Relaxed crystal structures

MnFe4Si3 (Cmcm), relaxed in r2SCAN:
{"group": "Cmcm", "cell": {"a": 12.005, "b": 6.649, "c": 4.67}, "sites": [["Mn", "4c", 0, 0.2058, 0.25], ["Fe", "8g", 0.1263, 0.8815, 0.25], ["Fe", "8e", 0.3389, 0, 0], ["Si", "4c", 0, 0.6094, 0.25], ["Si", "8g", 0.2956, 0.6989, 0.25]]}
